Relaxed structures: amorphous C53H47 at 1.831 g/cm³

A learned potential made each cell by melting and quenching, and DFT then relaxed it at 0 K.

A cell of the glass, at a fixed density (C79H70), relaxed in r2SCAN+rVV10:
149
Lattice="9.7418 0 0 0 9.7418 0 0 0 9.7418" pbc="T T T"
H 0.89 5.472 0.009
H 1.754 1.826 0.327
C 0.645 8.273 0.337
H 4.023 9.657 0.262
H 8.536 5.78 0.412
C 5.668 6.273 0.45
H 9.344 8.473 0.526
C 8.749 1.984 0.553
C 2.51 2.565 0.593
H 4.285 4.02 0.708
C 9.418 3.277 0.836
C 2.586 6.723 0.79
C 3.842 1.914 0.858
H 2.612 5.632 0.914
H 6.539 6.538 1.011
C 1.157 7.209 0.966
C 7.087 0.172 1.123
C 6.166 3.174 1.067
H 4.883 5.96 1.124
H 8.646 3.973 1.159
C 4.703 3.195 1.265
H 8.153 7.263 1.276
C 8.568 6.257 1.387
H 5.609 8.496 1.38
C 7.913 1.345 1.607
H 3.195 7.105 1.617
H 3.728 1.356 1.788
C 2.028 3.213 1.843
H 0.682 5.358 1.812
C 6.094 9.346 1.846
C 0.257 6.359 1.852
C 6.843 2.373 2.003
C 0.628 3.237 2.044
H 6.837 5.051 2.068
H 0.132 0.635 2.189
C 7.741 5.511 2.447
C 8.874 0.667 2.621
C 4.276 3.37 2.65
H 4.773 7.141 2.675
H 8.342 4.696 2.848
H 8.554 9.382 2.798
C 2.893 3.466 2.906
H 4.499 0.438 2.974
H 5.01 5.439 2.986
C 5.499 0.007 3.139
H 2.192 7.713 3.179
H 0.801 8.736 3.16
H 1.935 1.035 3.329
C 6.264 2.253 3.282
C 0.194 3.137 3.324
C 0.272 6.707 3.354
H 8.878 3.155 3.539
C 4.953 6.407 3.47
H 8.94 1.166 3.575
C 5.16 3.057 3.637
C 7.501 6.453 3.557
C 1.216 7.84 3.629
H 5.273 8.851 3.697
H 0.638 5.795 3.857
H 2.859 6.187 3.879
C 6.301 0.956 4.032
C 8.68 7.046 3.994
C 6.253 6.775 4.102
H 7.279 0.536 4.229
C 1.566 1.262 4.331
C 2.468 3.412 4.29
C 3.77 6.445 4.41
C 1.122 2.755 4.455
H 0.743 0.599 4.572
H 2.373 1.083 5.044
H 5.795 1.066 4.992
C 4.815 3.527 4.954
H 8.062 2.339 5.077
C 8.63 7.898 5.094
C 1.292 8.071 5.081
H 6.797 4.178 5.15
H 3.874 5.663 5.162
C 6.192 7.642 5.194
C 3.717 7.704 5.207
C 3.401 3.509 5.274
H 8.63 4.306 5.276
C 5.807 4.186 5.58
H 0.608 5.834 5.653
C 4.924 8.128 5.712
C 2.509 8.226 5.73
C 7.393 8.156 5.696
C 0.1 8.326 5.725
C 0.367 2.854 5.769
C 8.752 2.111 5.884
H 8.772 1.049 6.084
C 9.288 4.099 6.129
H 3.116 3.474 6.315
H 5.64 4.867 6.39
C 0.127 5.404 6.529
C 4.919 9.139 6.716
H 9.066 6.091 6.801
C 7.36 8.996 6.831
H 1.248 1.329 7.023
C 8.542 3.106 7.04
C 2.499 8.951 6.96
C 0.981 2.375 7.11
C 0.066 8.835 7.05
C 6.143 9.565 7.208
H 2.05 4.885 7.261
H 3.297 6.353 7.253
C 3.711 9.557 7.319
H 1.854 2.928 7.437
H 7.565 3.348 7.374
H 7.292 5.166 7.407
H 5.996 3.246 7.453
H 6.419 6.674 7.545
C 8.548 9.234 7.539
H 4.108 1.821 7.624
H 4.492 4.477 7.582
C 1.15 5.395 7.618
C 1.29 9.065 7.713
H 1.421 6.434 7.772
H 4.728 7.097 7.809
H 6.131 0.566 7.969
C 9.539 2.62 8.126
C 6.881 5.874 8.115
C 3.925 6.446 8.132
C 3.662 1.007 8.199
H 2.629 1.29 8.318
H 6.577 1.971 8.516
C 6.011 2.888 8.478
C 4.489 5.103 8.466
H 7.728 6.317 8.639
C 8.332 0.245 8.749
H 4.984 2.716 8.725
H 2.286 7.551 8.663
C 0.708 4.838 8.913
C 8.905 1.543 9.033
H 3.779 4.617 9.132
C 5.893 5.245 9.11
C 0.136 3.671 9.175
C 3.149 7.216 9.198
C 1.319 9.309 9.211
H 7.06 8.42 9.329
H 0.829 0.51 9.442
H 7.606 3.971 9.396
H 3.715 8.12 9.399
H 5.36 0.846 9.533
H 2.576 3.231 9.471
C 6.535 3.849 9.506
H 2.337 9.417 9.541
C 4.285 0.885 9.579
C 7.473 9.38 9.619
H 5.347 7.192 9.712

A cell of the glass, at a fixed density (C79H70), relaxed in r2SCAN+rVV10:
149
Lattice="9.7418 0 0 0 9.7418 0 0 0 9.7418" pbc="T T T"
C 5.164 0.178 0.141
C 0.443 2.306 0.057
H 3.184 4.592 0.072
C 0.895 6.45 0.13
H 5.562 7.518 0.544
H 8.371 3.649 0.649
C 7.489 0.039 0.685
C 9.362 5.99 0.843
H 0.997 8.432 0.818
C 8.59 0.792 0.864
C 3.025 7.732 0.917
H 7.82 7.768 0.903
H 0.912 2.103 1.003
C 6.378 4.92 1.025
C 1.542 7.513 1.032
H 1.618 4.039 1.112
C 5.013 4.87 1.127
C 2.688 0.49 1.171
H 1.646 0.403 1.423
H 3.544 6.886 1.373
H 9.109 6.889 1.419
C 5.8 8.074 1.447
C 7.239 8.52 1.424
C 4.913 9.301 1.478
C 3.446 9.001 1.641
H 3.078 1.378 1.684
C 8.475 3.841 1.704
H 6.446 2.278 1.806
C 9.53 4.89 1.913
C 1.249 4.471 2.039
C 9.308 0.53 2.144
H 1.313 7.278 2.079
H 4.301 2.559 2.18
H 8.739 2.903 2.173
C 7.099 4.274 2.168
H 1.809 5.398 2.18
H 9.714 9.264 2.202
H 5.246 0.236 2.287
H 5.63 7.399 2.284
H 0.353 1.225 2.404
H 7.638 8.576 2.431
C 4.464 4.621 2.477
H 3.403 4.805 2.481
C 6.324 3.006 2.615
H 3.235 8.837 2.687
H 8.553 0.599 2.932
C 4.822 3.202 2.898
H 9.308 5.328 2.884
H 2.624 3.151 2.967
H 7.169 4.983 3.013
H 9.025 7.037 2.975
H 1 2.646 3.127
C 1.635 3.525 3.175
H 4.915 5.353 3.153
H 6.82 2.579 3.487
H 1.337 9.232 3.553
H 4.127 7.492 3.823
H 6.71 8.729 3.928
H 9.256 2.368 3.96
C 9.184 7.244 4.032
H 2.866 0.166 4.069
H 8.194 3.773 4.053
H 9.086 8.321 4.102
H 3.607 1.94 4.17
C 4.355 2.732 4.316
H 0.47 6.97 4.264
C 6.159 7.93 4.392
H 4.431 9.13 4.394
C 1.944 9.461 4.425
C 1.512 4.149 4.545
H 3.195 5.477 4.469
C 4.704 8.09 4.54
H 9.131 0.307 4.59
H 7.482 0.668 4.624
C 8.943 3.198 4.576
H 5.636 5.015 4.666
H 5.204 2.26 4.786
C 8.175 6.527 4.848
C 6.791 6.792 4.753
H 1.289 1.685 4.884
H 2.194 8.519 4.918
H 5.786 0.727 4.953
C 0.287 4.077 5.08
C 2.786 4.737 5.183
C 1.267 0.694 5.341
C 3.857 3.689 5.343
C 6.764 0.782 5.422
H 8.427 2.79 5.439
C 6.049 5.697 5.414
H 4.365 7.793 5.539
C 9.557 0.357 5.596
H 1.502 6.802 5.741
H 6.869 1.787 5.825
C 8.306 5.493 5.794
H 5.198 6.07 5.975
H 9.043 1.189 6.069
C 7.084 4.974 6.181
H 1.834 0.797 6.256
C 9.531 4.847 6.253
C 9.18 8.885 6.333
H 0.159 8.107 6.442
C 2.849 5.501 6.542
H 0.512 5.591 6.523
C 6.799 9.457 6.456
C 4.478 3.849 6.553
C 2.022 6.599 6.678
H 3.965 0.929 6.809
H 1.611 3.41 6.84
C 7.927 8.66 6.833
H 0.479 2.101 6.99
C 5.697 3.166 7.021
C 6.922 3.79 6.969
H 2.92 8.903 6.991
C 5.604 9.288 7.157
C 3.936 4.983 7.286
C 0.801 3.025 7.45
C 9.385 3.977 7.496
C 4.73 0.72 7.56
H 2.839 1.775 7.628
C 8.085 3.269 7.684
C 1.58 7.535 7.72
C 7.719 7.525 7.701
C 5.345 8.04 7.655
C 2.092 8.764 7.678
C 5.502 2.016 7.939
C 6.383 7.113 7.871
H 4.388 7.812 8.103
H 9.546 4.619 8.37
C 1.705 0.112 8.538
C 2.216 1.517 8.468
C 4.683 5.379 8.527
C 8.759 6.88 8.467
C 7.971 2.192 8.573
C 6.026 5.935 8.582
C 0.439 7.052 8.573
C 6.711 1.566 8.687
H 4.834 2.457 8.721
C 1.377 2.707 8.775
C 4.208 0.379 8.965
H 0.757 9.732 9.049
H 2.049 3.51 9.096
C 2.855 0.594 9.428
C 8.289 6.013 9.53
C 6.5 0.528 9.56
C 8.955 1.776 9.604
C 6.954 5.547 9.619
H 3.33 7.744 9.615
C 4.204 4.939 9.732
H 1.599 5.634 9.674

A cell of the glass, at a fixed density (C79H70), relaxed in r2SCAN+rVV10:
149
Lattice="9.7418 0 0 0 9.7418 0 0 0 9.7418" pbc="T T T"
H 1.683 1.765 0.113
C 9.516 2.974 0.105
C 1.186 7.303 0.069
C 8.212 0.839 0.181
H 2.19 3.509 0.235
H 6.748 5.064 0.155
C 0.052 8.002 0.301
C 0.698 1.85 0.521
H 6.004 2.745 0.534
H 7.551 6.591 0.455
H 6.15 8.665 0.52
C 4.106 0.363 0.672
C 4.916 2.822 0.678
C 3.581 7.554 0.672
H 9.441 5.364 0.752
C 7.335 5.619 0.881
H 5.621 6.791 0.974
C 8.62 3.454 1.121
C 4.588 6.529 1.062
C 2.238 6.907 1.058
C 2.568 5.381 1.17
C 7.687 1.245 1.343
C 8.606 4.926 1.288
C 3.93 8.877 1.294
C 4.592 1.507 1.381
C 4.069 5.342 1.382
H 0.569 1.531 1.529
C 4.809 4.055 1.649
H 9.603 9.625 1.62
H 0.823 4.393 1.67
H 7.371 8.331 1.724
C 9.542 8.546 1.673
H 2.469 2.702 1.784
H 6.745 5.779 1.773
H 6.986 0.629 1.876
C 7.967 2.537 1.892
H 5.834 4.312 1.858
H 1.997 7.23 2.07
C 1.699 4.654 2.245
H 8.784 5.169 2.323
H 0.629 8.257 2.301
C 8.236 8.192 2.364
H 1.77 0.615 2.574
H 4.41 3.654 2.568
C 5.061 1.296 2.679
C 2.174 3.276 2.66
H 8.207 7.157 2.7
C 4.249 8.734 2.724
H 0.172 2.631 2.828
H 0.365 6.15 2.84
H 4.727 7.76 2.918
H 5.535 2.114 3.189
H 8.098 8.853 3.221
C 5.024 0.085 3.312
C 7.687 2.694 3.341
H 3.047 3.306 3.273
H 3.301 8.619 3.322
C 1.093 2.503 3.373
C 1.013 5.459 3.377
C 1.452 1.045 3.53
H 6.76 3.156 3.627
H 5.596 4.329 3.626
H 7.92 5.093 3.635
H 7.7 1.695 3.767
H 0.309 4.742 3.829
H 0.57 0.486 3.857
H 8.47 3.248 3.851
H 1.372 8.245 3.864
H 3.468 1.367 4.085
H 9.551 7.53 4.127
C 5.941 5.065 4.315
C 7.198 5.488 4.321
H 0.895 2.904 4.372
C 2.578 0.941 4.515
C 1.522 6.302 4.505
H 4.184 3.184 4.647
C 0.791 7.594 4.573
H 6.188 8.631 4.571
C 5.522 9.498 4.659
H 8.004 7.309 4.788
H 2.801 9.664 4.805
H 2.446 3.452 5.008
C 3.659 5.218 5.091
C 4.945 5.675 5.108
H 5.692 1.808 5.232
C 3.453 3.774 5.201
H 7.88 8.71 5.177
H 4.654 9.052 5.164
C 2.641 6.211 5.274
C 7.679 6.424 5.333
H 2.366 1.51 5.4
C 6.07 0.84 5.568
C 8.353 9.562 5.61
H 6.542 3.39 5.72
C 7.553 0.932 5.824
H 8.615 6.073 5.766
C 0.826 8.379 5.814
C 5.314 6.695 6.013
C 9.686 9.48 6.023
C 2.986 7.311 6.146
H 3.648 3.541 6.25
H 7.975 4.211 6.197
C 8.141 2.124 6.277
C 6.658 6.843 6.333
H 5.593 0.679 6.537
C 9.532 2.136 6.523
C 7.343 3.369 6.454
C 2.046 8.314 6.469
C 0.493 0.901 6.603
H 0.044 4.271 6.732
C 4.286 7.392 6.675
C 0.509 3.312 6.88
H 5.006 2.631 6.986
H 0.088 6.189 7.151
C 1.729 0.838 7.267
C 2.458 9.376 7.309
C 1.721 3.279 7.516
C 6.986 7.496 7.524
H 8.382 5.272 7.644
H 2.194 5.423 7.595
C 4.633 8.289 7.706
C 2.339 2.015 7.757
C 6.668 3.642 7.813
H 6.331 4.685 7.804
C 9.054 6.073 7.917
C 5.493 2.7 7.957
H 7.881 0.088 8.071
C 2.354 4.483 8.109
C 8.313 7.337 8.139
C 3.636 9.276 8.06
H 5.895 1.706 8.161
C 5.96 8.23 8.174
H 9.56 1.297 8.375
C 3.422 1.853 8.619
H 7.378 3.52 8.635
H 4.356 5.163 8.678
C 3.695 4.305 8.77
H 9.593 5.782 8.814
H 1.437 7.048 8.787
C 3.778 0.562 9.028
C 4.36 2.967 8.976
H 0.13 3.688 9.127
C 8.741 8.243 9.054
C 7.83 9.44 9.101
H 5.86 0.277 9.248
H 3.58 7.613 9.332
C 6.399 9.079 9.278
C 9.326 1.528 9.38
C 2.505 4.481 9.644

A cell of the glass, at a fixed density (C79H70), relaxed in r2SCAN+rVV10:
149
Lattice="9.7418 0 0 0 9.7418 0 0 0 9.7418" pbc="T T T"
C 7.45 7.333 0.049
C 4.078 2.08 0.129
H 9.043 9.218 0.104
H 5.478 9.437 0.092
H 6.678 0.983 0.191
H 2.981 4.823 0.233
H 4.767 6.647 0.25
C 6.966 3.507 0.311
H 2.005 2.108 0.449
H 3.956 3.134 0.368
C 5.912 4.417 0.357
H 0.29 7.807 0.362
H 1.245 4.611 0.508
H 8.983 5.398 0.61
C 2.376 7.533 0.643
C 5.913 0.453 0.751
C 2.171 5 0.93
C 9.344 8.484 0.865
C 4.857 1.411 1.248
C 8.948 2.569 1.22
C 8.095 7.755 1.25
C 2.437 8.979 1.172
C 2.047 6.428 1.361
H 4.97 8.103 1.381
C 7.765 3.28 1.453
H 3.455 9.085 1.526
C 5.422 4.69 1.597
H 6.421 9.701 1.572
H 4.554 5.32 1.663
H 2.355 4.365 1.799
H 4.172 0.903 1.92
H 5.35 2.169 1.857
H 6.359 6.301 1.938
H 1.002 1.9 2.039
C 0.192 9.237 1.972
C 1.498 9.417 2.227
C 0.069 2.305 2.391
C 5.004 7.816 2.423
C 7.524 7.84 2.49
H 0.354 6.807 2.605
H 4.12 7.218 2.644
C 7.351 3.766 2.733
C 1.411 6.546 2.696
C 6.269 7.041 2.72
C 8.94 0.022 2.842
H 3.402 2.726 2.787
C 6.087 4.314 2.78
H 0.286 3.226 2.929
H 2.418 1.415 2.991
H 3.519 5.088 2.967
H 4.96 8.702 3.041
C 9.055 1.325 3.246
H 1.465 5.612 3.256
H 8.459 5.996 3.334
H 1.865 7.326 3.292
C 7.963 8.881 3.349
C 2.029 0.484 3.396
H 5.044 0.586 3.537
C 3.875 3.097 3.684
C 3.945 4.587 3.819
C 8.223 3.995 3.949
H 1.196 0.812 4.017
C 5.443 4.912 4.013
C 5.988 6.355 4.026
C 8.664 5.251 4.087
C 3.098 9.668 4.281
C 4.407 0.732 4.415
C 8.476 1.624 4.467
H 1.267 3.818 4.547
C 4.399 2.254 4.6
H 3.349 4.932 4.648
C 7.553 9.107 4.673
H 9.281 5.549 4.917
H 0.377 9.198 4.91
C 8.452 2.964 4.966
C 2.983 8.508 4.978
H 4.963 0.281 5.225
C 8 0.561 5.232
C 6.219 6.946 5.213
H 9.464 7.622 5.25
C 5.777 4.258 5.332
H 2.631 3.067 5.378
C 1.824 7.72 5.421
H 3.919 8.129 5.383
H 1.104 2.314 5.493
C 1.57 3.306 5.46
C 7.035 8.061 5.548
C 0.476 8.343 5.571
C 5.178 2.882 5.722
H 6.783 4.396 5.673
H 3.032 6.097 5.711
C 2.021 6.449 5.83
H 5.862 6.424 6.093
C 8.579 3.127 6.308
H 3.797 4.658 6.34
C 4.789 4.263 6.444
H 5.96 0.069 6.49
H 0.049 5.827 6.501
H 3.321 0.085 6.729
C 7.951 0.693 6.689
C 1.347 4.086 6.665
C 1.118 5.566 6.66
C 5.979 2.207 6.778
H 8.442 4.087 6.786
C 7.605 7.964 6.828
H 7.589 5.82 6.871
C 6.484 0.844 7.022
C 0.178 8.765 7.015
H 0.069 1.609 7.135
C 8.761 1.905 7.19
H 4.546 8.645 7.215
H 3.667 6.846 7.253
C 8.449 9.121 7.301
H 0.837 9.59 7.284
H 1.75 1.354 7.531
H 3.283 2.156 7.483
C 7.731 6.719 7.464
C 3.866 9.415 7.576
H 1.247 5.91 7.686
H 0.448 7.95 7.692
C 6.234 3.067 7.802
C 5.415 4.217 7.77
H 4.459 0.482 7.985
C 2.351 2.1 8.049
C 1.694 3.472 7.975
H 6.365 0.628 8.085
H 2.924 5.648 8.273
C 3.51 6.553 8.282
H 8.331 9.228 8.381
H 2.382 4.158 8.467
H 5.541 6.979 8.459
C 8.41 2.238 8.606
H 0.812 3.5 8.631
H 9.053 4.694 8.726
C 3.013 8.923 8.652
C 7.223 2.906 8.819
C 8.066 6.587 8.836
C 5.348 4.967 8.892
H 4.704 2.072 8.982
C 4.822 6.325 8.959
C 2.877 7.64 9.029
H 0.359 6.042 9.159
H 1.266 0.046 9.337
C 9.103 5.623 9.291
C 2.68 1.59 9.502
H 6.555 7.885 9.539
C 2.33 0.091 9.602
H 0.413 1.51 9.583
C 9.246 2.066 9.71
